Relaxed structures from a DFT study of Si on C's site near the interface of SiO2 on the polar faces of 4H-SiC

They can include metastable forms and reference structures, such as a clean host or a free molecule. Learned potentials proposed many of the starting structures, and made any amorphous part.

A periodic cell (C181H16O126Si241, charge -2), relaxed in HSE06:
564
Lattice="10.6704 11.089 0 -11.524 11.089 0 -0.8096 0.6209 25.9901" pbc="T T T"
C 4.099 4.621 0.377
Si 0.583 3.748 0.46
C 3.185 7.717 0.538
C 3.626 15.736 0.517
C 1.892 2.393 0.608
C -7.934 7.645 0.638
C -6.589 12.741 0.638
C -1.173 3.056 0.684
C -4.944 6.873 0.72
C 6.145 6.88 0.699
C -2.821 9.042 0.721
C 8.265 9.05 0.724
C 4.508 12.733 0.665
C 0.537 16.409 0.74
C 1.034 5.444 0.785
Si 2.748 5.892 0.84
C -1.879 6.04 0.788
C 0.175 8.316 0.835
C -5.796 9.83 0.788
C 5.305 9.836 0.803
C -8.795 10.599 0.758
C 2.318 10.585 0.757
C -0.679 11.224 0.788
C 10.411 11.233 0.766
C -3.566 12.149 0.754
C 7.501 12.131 0.775
C 1.457 13.494 0.777
C -1.512 14.158 0.808
C -4.491 14.998 0.795
C 6.59 14.994 0.819
C -2.344 17.175 0.822
C -0.25 19.403 0.816
Si -7.931 14.018 1.196
Si 3.201 13.999 1.247
Si 2.321 16.959 1.181
Si -3.216 7.306 1.334
Si -6.221 8.099 1.343
Si 4.862 8.102 1.336
Si 1.887 8.835 1.337
Si -9.208 8.853 1.347
Si -4.065 10.335 1.286
Si 7.024 10.345 1.307
Si -5.81 16.237 1.288
Si 5.306 16.23 1.316
Si -2.35 4.322 1.405
Si -0.168 6.56 1.431
Si -1.112 9.512 1.402
Si -7.071 11.064 1.358
Si 4.03 11.056 1.377
Si -10.089 11.823 1.372
Si 1.032 11.771 1.39
Si -4.937 13.283 1.364
Si 6.162 13.28 1.393
Si 0.178 14.687 1.403
Si -2.789 15.426 1.408
Si -0.658 17.698 1.448
Si -3.682 18.428 1.36
Si -1.548 20.623 1.385
Si -1.467 1.419 1.483
Si -1.896 12.47 1.518
Si 2.785 5.849 3.037
C -7.896 13.932 3.144
C 2.321 16.947 3.134
C -3.248 7.331 3.228
C -6.23 8.079 3.225
C 4.925 8.139 3.235
C 1.884 8.896 3.242
C -4.069 10.324 3.202
C 7.04 10.339 3.216
C -7.06 11.023 3.24
C -4.934 13.253 3.25
C 3.193 14.004 3.176
C -5.729 16.199 3.206
C 5.292 16.213 3.215
C -3.644 18.425 3.246
C 1.474 19.909 3.236
C 0.547 3.561 3.345
C -2.37 4.363 3.279
C -0.314 6.615 3.314
C -1.112 9.548 3.282
C 4.03 11.055 3.259
C -10.066 11.773 3.257
C 1.032 11.802 3.271
C 9.15 12.482 3.326
C 6.155 13.257 3.272
C 0.197 14.721 3.278
C -2.761 15.454 3.277
C -0.647 17.679 3.3
C -1.528 20.629 3.267
C -1.927 12.497 3.35
Si -4.516 8.578 3.83
Si 6.611 8.617 3.846
Si -8.34 12.251 3.842
Si -6.234 14.49 3.844
Si 1.917 15.23 3.828
Si 4.019 17.441 3.83
Si 0.177 1.923 3.913
Si 2.229 3.921 3.871
Si -0.626 4.83 3.879
Si -3.655 5.601 3.854
Si 4.651 6.417 3.948
Si 1.338 7.221 3.921
Si -1.557 7.82 3.897
Si -7.494 9.312 3.864
Si 3.602 9.323 3.88
Si 0.605 10.08 3.885
Si -2.38 10.768 3.908
Si 8.724 10.778 3.899
Si -5.361 11.528 3.861
Si 5.741 11.535 3.876
Si 2.755 12.286 3.865
Si -0.222 13.013 3.929
Si -3.231 13.738 3.897
Si 7.874 13.737 3.897
Si 4.88 14.491 3.859
Si -1.068 15.951 3.9
Si -4.052 16.685 3.858
Si 1.07 18.179 3.852
Si -1.942 18.915 3.89
Si 0.188 21.141 3.873
C -4.514 8.577 5.737
C 1.918 15.226 5.742
C 4.023 17.443 5.736
C 0.185 1.877 5.817
C 2.347 4.104 5.789
C -0.666 4.874 5.793
C -3.661 5.609 5.754
C 4.511 6.375 5.824
C 1.467 7.111 5.804
C -1.532 7.831 5.788
C 6.598 8.585 5.751
C -7.493 9.312 5.762
C 3.607 9.313 5.782
C 0.615 10.053 5.787
C -2.381 10.772 5.79
C 8.721 10.766 5.786
C -5.359 11.517 5.758
C 5.74 11.517 5.77
C -8.343 12.265 5.759
C 2.755 12.275 5.771
C -0.229 13.003 5.806
C -3.23 13.735 5.78
C 7.87 13.731 5.785
C -6.216 14.485 5.755
C 4.882 14.482 5.76
C -1.077 15.951 5.78
C -4.069 16.694 5.757
C 1.067 18.173 5.751
C -1.938 18.909 5.776
C 0.194 21.125 5.774
Si 0.625 3.627 6.367
Si -2.364 4.376 6.373
Si 2.767 5.85 6.357
Si -0.237 6.59 6.388
Si -3.24 7.339 6.366
Si -6.216 8.078 6.369
Si 4.902 8.093 6.41
Si -9.192 8.81 6.385
Si 1.901 8.819 6.412
Si -1.094 9.545 6.402
Si -4.088 10.288 6.394
Si 7.019 10.293 6.402
Si -7.067 11.037 6.386
Si 4.035 11.036 6.398
Si -10.051 11.766 6.401
Si 1.052 11.773 6.41
Si -1.949 12.497 6.388
Si 9.153 12.491 6.394
Si -4.945 13.239 6.375
Si 6.162 13.239 6.382
Si -7.914 13.984 6.402
Si 3.186 13.993 6.393
Si 0.215 14.731 6.385
Si -2.791 15.461 6.378
Si -5.774 16.206 6.393
Si 5.303 16.212 6.363
Si 2.335 16.944 6.384
Si -0.642 17.682 6.371
Si -3.657 18.429 6.365
Si -1.514 20.636 6.395
C -3.241 7.341 8.246
C -3.661 18.431 8.245
C 0.638 3.633 8.265
C -2.373 4.365 8.262
C -5.374 5.121 8.25
C 2.76 5.853 8.279
C -0.22 6.594 8.267
C -6.213 8.072 8.268
C 4.891 8.086 8.298
C -9.191 8.806 8.281
C 1.907 8.816 8.301
C -1.087 9.547 8.291
C -4.084 10.287 8.29
C 7.014 10.292 8.299
C -7.062 11.027 8.289
C 4.034 11.034 8.3
C -10.042 11.764 8.299
C 1.052 11.772 8.303
C -1.946 12.49 8.264
C 9.144 12.488 8.271
C -4.942 13.221 8.264
C 6.152 13.225 8.269
C -7.904 13.974 8.303
C 3.185 13.985 8.294
C 0.22 14.727 8.265
C -2.789 15.453 8.259
C -5.786 16.201 8.271
C 2.331 16.94 8.285
C -0.638 17.681 8.25
C -1.513 20.635 8.285
Si -1.938 6.121 8.829
Si -4.528 14.948 8.845
Si 6.564 14.955 8.838
Si -2.361 17.213 8.826
Si -1.058 3.114 8.85
Si 1.052 5.351 8.903
Si -4.935 6.839 8.889
Si -7.91 7.575 8.914
Si 3.188 7.574 8.918
Si 0.197 8.309 8.906
Si -2.801 9.053 8.902
Si -5.79 9.791 8.919
Si 5.31 9.8 8.936
Si -8.765 10.532 8.914
Si 2.333 10.536 8.925
Si -11.761 11.277 8.907
Si -0.664 11.275 8.911
Si -3.649 12.013 8.914
Si 7.447 12.018 8.922
Si -6.639 12.745 8.943
Si 4.456 12.752 8.944
Si -9.617 13.499 8.921
Si 1.484 13.5 8.929
Si -1.481 14.202 8.852
Si -7.492 15.704 8.915
Si 3.607 15.707 8.919
Si 0.626 16.445 8.911
Si -5.358 17.929 8.896
Si -0.229 19.401 8.899
Si -3.227 20.146 8.903
C -1.046 3.097 10.714
C -1.938 6.125 10.679
C -1.469 14.186 10.714
C -4.536 14.936 10.695
C 6.553 14.942 10.691
C -2.36 17.214 10.675
C 1.053 5.347 10.819
C -4.934 6.835 10.788
C -7.905 7.572 10.822
C 3.194 7.574 10.826
C 0.194 8.302 10.798
C -2.801 9.049 10.798
C -5.787 9.787 10.826
C 5.31 9.795 10.839
C -8.768 10.528 10.806
C 2.328 10.533 10.814
C -11.765 11.279 10.802
C -0.667 11.28 10.805
C -3.643 12.014 10.827
C 7.45 12.018 10.835
C -9.615 13.502 10.831
C 1.481 13.505 10.837
C -7.484 15.702 10.825
C 3.61 15.703 10.829
C 0.625 16.436 10.823
C -5.356 17.924 10.792
C -0.233 19.389 10.791
C -3.228 20.14 10.801
C -6.639 12.74 10.873
C 4.452 12.747 10.876
Si -2.366 4.358 11.091
Si -2.789 15.447 11.093
Si 0.604 3.626 11.45
Si -5.327 5.097 11.389
Si 2.765 5.848 11.447
Si -0.257 6.564 11.391
Si -3.216 7.302 11.385
Si -9.2 8.804 11.415
Si 1.897 8.804 11.418
Si -1.084 9.547 11.394
Si -4.076 10.282 11.435
Si 7.021 10.287 11.443
Si -10.051 11.77 11.404
Si 1.045 11.77 11.412
Si -5.751 16.184 11.385
Si -0.684 17.655 11.394
Si -3.64 18.393 11.387
Si -1.51 20.638 11.393
Si -1.51 1.431 11.454
Si -6.197 8.064 11.461
Si 4.902 8.067 11.463
Si -7.075 11.001 11.478
Si 4.021 11.006 11.485
Si -1.936 12.518 11.454
Si -4.916 13.254 11.451
Si 6.178 13.259 11.454
Si -7.921 13.993 11.493
Si 3.174 13.995 11.503
Si 0.177 14.715 11.458
Si 2.337 16.937 11.453
C -2.359 4.338 12.815
C -2.782 15.428 12.816
C -5.28 5.082 13.271
C -0.285 6.531 13.293
C -3.197 7.269 13.28
C -9.219 8.797 13.29
C 1.879 8.797 13.293
C -1.081 9.559 13.264
C -4.075 10.278 13.323
C 7.022 10.281 13.333
C -10.047 11.768 13.263
C 1.048 11.768 13.271
C -5.704 16.17 13.266
C -0.711 17.621 13.295
C -3.621 18.359 13.282
C -1.507 20.648 13.263
C -1.514 1.453 13.435
C 0.564 3.627 13.404
C 2.787 5.862 13.351
C -6.179 8.055 13.405
C 4.921 8.058 13.406
C -7.077 10.98 13.402
C 4.017 10.983 13.406
C -1.941 12.542 13.435
C -4.9 13.266 13.383
C 6.194 13.268 13.388
C 0.136 14.715 13.414
C 2.357 16.949 13.36
C -7.938 14.01 13.456
C 3.154 14.011 13.469
Si -0.903 4.793 13.839
Si -3.458 5.437 13.789
Si -1.501 7.813 13.838
Si -1.33 15.884 13.844
Si -3.885 16.527 13.788
Si -1.926 18.904 13.84
Si -2.741 2.883 13.874
Si -6.542 6.299 13.921
Si 4.557 6.299 13.913
Si 1.421 7.071 13.887
Si -10.479 10.048 13.877
Si 0.617 10.044 13.881
Si -2.369 10.773 13.928
Si 8.731 10.775 13.931
Si -3.167 13.971 13.873
Si 0.993 18.163 13.89
Si 0.226 1.876 13.988
Si 2.251 4.196 14.02
Si -4.433 8.525 13.953
Si 6.666 8.526 13.958
Si -7.543 9.215 14.029
Si 3.556 9.217 14.029
Si -5.352 11.515 13.956
Si 5.741 11.518 13.963
Si -8.362 12.237 13.957
Si 2.732 12.236 13.969
Si -0.203 12.961 13.997
Si -6.174 14.504 13.954
Si 4.921 14.505 13.961
Si 1.818 15.286 14.041
C -2.375 4.41 15.131
C -2.805 15.498 15.132
H 1.26 7.141 15.334
H 0.831 18.234 15.337
O 4.801 6.162 15.542
O -1.557 7.938 15.469
O -10.427 10.213 15.522
O 0.665 10.204 15.528
O -1.978 19.028 15.471
O 2.006 4.482 15.634
O -6.307 6.161 15.551
O -4.107 8.554 15.584
O 6.997 8.554 15.589
O -7.778 8.934 15.647
O 3.328 8.945 15.648
O -2.365 10.504 15.559
O 8.738 10.505 15.562
O -5.448 11.512 15.572
O 5.622 11.518 15.579
O -8.571 12.116 15.588
O 2.518 12.109 15.601
O -6.009 14.716 15.585
O 5.079 14.717 15.593
O 0.43 1.658 15.65
O -0.001 12.737 15.659
O 1.561 15.569 15.659
Si -2.611 8.992 16.118
Si -3.031 20.083 16.122
H -2.391 4.45 16.216
Si -9.995 11.63 16.211
Si 1.096 11.617 16.225
H -2.824 15.538 16.217
Si -6.333 16.004 16.508
Si 4.753 16.002 16.518
H -0.707 1.744 17.072
Si 2.406 5.136 17.063
O 2.444 6.749 17.068
Si -8.035 8.238 17.102
Si 3.087 8.238 17.101
Si -5.285 11.808 17.133
Si 5.785 11.816 17.14
H -1.116 12.842 17.075
Si 1.966 16.218 17.093
O 2.001 17.832 17.085
O -4.054 12.83 17.317
O 7.008 12.849 17.311
O -7.64 15.669 17.392
O 3.447 15.662 17.405
O -5.249 16.359 17.646
O -4.832 5.266 17.654
O -2.351 8.92 17.685
O -6.616 12.52 17.727
O -2.767 20.008 17.689
O -6.58 8.174 17.787
O 4.55 8.161 17.769
O -5.017 10.375 17.847
O 6.077 10.384 17.848
O -9.879 11.481 17.811
O 1.205 11.456 17.827
O 4.452 12.517 17.75
O -1.099 1.503 17.92
O -1.488 12.621 17.938
O -9.032 9.085 18.054
O 2.102 9.08 18.068
O 1.496 4.572 18.266
O 1.076 15.669 18.327
Si -2.903 13.211 18.384
Si 8.17 13.212 18.37
O -2.389 3.745 18.487
O -2.814 14.833 18.515
Si -5.524 9.046 18.625
Si 5.581 9.049 18.623
O -2.154 6.448 18.692
O -2.585 17.531 18.694
Si -2.719 7.952 18.92
Si -9.628 10.31 18.93
Si 1.474 10.285 18.948
Si -3.129 19.043 18.928
O -4.331 8.034 19.019
O -4.738 19.147 19.044
Si -6.964 13.283 19.114
Si 4.117 13.282 19.143
Si -5.216 5.011 19.249
O -8.524 13.668 19.198
Si -5.649 16.108 19.237
O 2.558 13.68 19.26
O 5.05 14.549 19.401
O -6.039 14.553 19.389
Si -2.395 5.036 19.467
Si -2.835 16.131 19.484
Si 1.894 3.683 19.574
Si 1.455 14.784 19.646
H -6.26 5.908 19.736
O 0.08 9.943 19.678
H -6.697 17.004 19.713
O -0.363 21.102 19.656
O -3.327 12.495 19.769
O 7.736 12.507 19.759
O -6.233 9.545 19.97
O 4.841 9.538 19.952
O 0.54 2.953 20.068
O -3.867 5.192 20.122
O -8.586 10.643 20.144
O -4.31 16.294 20.127
O 2.504 10.641 20.166
O 0.099 14.078 20.175
O -2.076 8.56 20.251
O -6.57 12.239 20.27
O 4.515 12.234 20.293
O -2.445 19.623 20.253
O -1.289 4.797 20.606
O -1.747 15.909 20.647
Si 4.056 10.739 20.668
Si -7.039 10.751 20.657
O 2.465 4.638 20.774
Si -1.008 9.616 20.834
Si -1.43 20.741 20.816
O 2.009 15.718 20.874
Si -0.472 3.527 21.207
O -1.825 10.93 21.309
O 9.21 10.914 21.298
Si -2.831 12.2 21.274
Si 8.241 12.215 21.263
Si -0.941 14.655 21.288
O -1.508 2.397 21.666
O 1.042 6.622 21.744
O -1.973 13.506 21.72
O 0.63 17.749 21.764
Si 1.694 5.182 22.107
O -0.293 8.898 22.089
O -0.643 20.077 22.065
O 4.555 10.622 22.199
O -6.576 10.655 22.202
O -4.162 11.971 22.183
O 6.911 12.022 22.183
Si 1.231 16.3 22.182
O 0.504 4.098 22.362
O -0.012 15.27 22.48
Si 0.177 7.519 22.785
Si -0.213 18.698 22.771
Si -5.457 11.482 23.055
Si 5.621 11.513 23.056
O -1.114 6.638 23.234
O -1.542 17.872 23.225
O 2.603 5.418 23.417
O 2.105 16.533 23.516
O -6.261 12.606 23.843
O 4.724 12.619 23.778
O -2.784 4.389 23.982
O 1.19 7.877 24.003
O 0.754 18.97 24.041
O -2.697 15.561 24.131
O 3.951 8.239 24.235
O 2.338 10.173 24.238
O -7.273 14.761 24.156
O -1.601 1.975 24.277
O -6.051 6.032 24.311
O -4.378 8.214 24.342
O -7.142 8.253 24.301
O -8.799 10.12 24.326
O -4.922 10.595 24.273
O 6.189 10.675 24.296
O -0.011 11.298 24.345
O -11.122 11.396 24.327
O -8.842 12.666 24.337
O -1.785 13.136 24.338
O 3.76 14.802 24.262
O -6.419 17.122 24.255
O -4.841 19.356 24.303
Si -1.656 5.583 24.351
O -2.38 10.391 24.364
O 2.184 12.731 24.398
O -2.784 21.428 24.373
Si -7.767 16.223 24.532
Si -1.937 16.973 24.504
Si 3.261 16.261 24.629
Si 2.447 8.631 24.706
Si -7.396 13.288 24.743
O -0.44 4.593 24.774
Si 5.309 7.543 24.816
Si -8.657 8.582 24.782
Si 3.664 13.302 24.768
Si -5.778 7.533 24.852
Si -3.76 9.662 24.865
Si 7.321 9.684 24.862
Si -9.619 11.367 24.906
Si 1.493 11.362 24.904
Si -1.471 11.649 24.921
Si 9.583 11.666 24.897
Si -2.556 3.103 24.982
Si -2.735 14.224 25.081
O -0.529 16.766 25.319
O -2.467 6.595 25.354
O -4.082 13.244 25.367
O 6.799 13.215 25.371
O -2.97 17.866 25.378
H 1.243 2.786 25.535
H -0.662 8.863 25.732
H -6.624 10.452 25.685
H 4.471 10.476 25.701
H 0.569 14.127 25.674
H -5.262 15.597 25.691
H 5.812 15.595 25.715
H -1.086 19.98 25.712
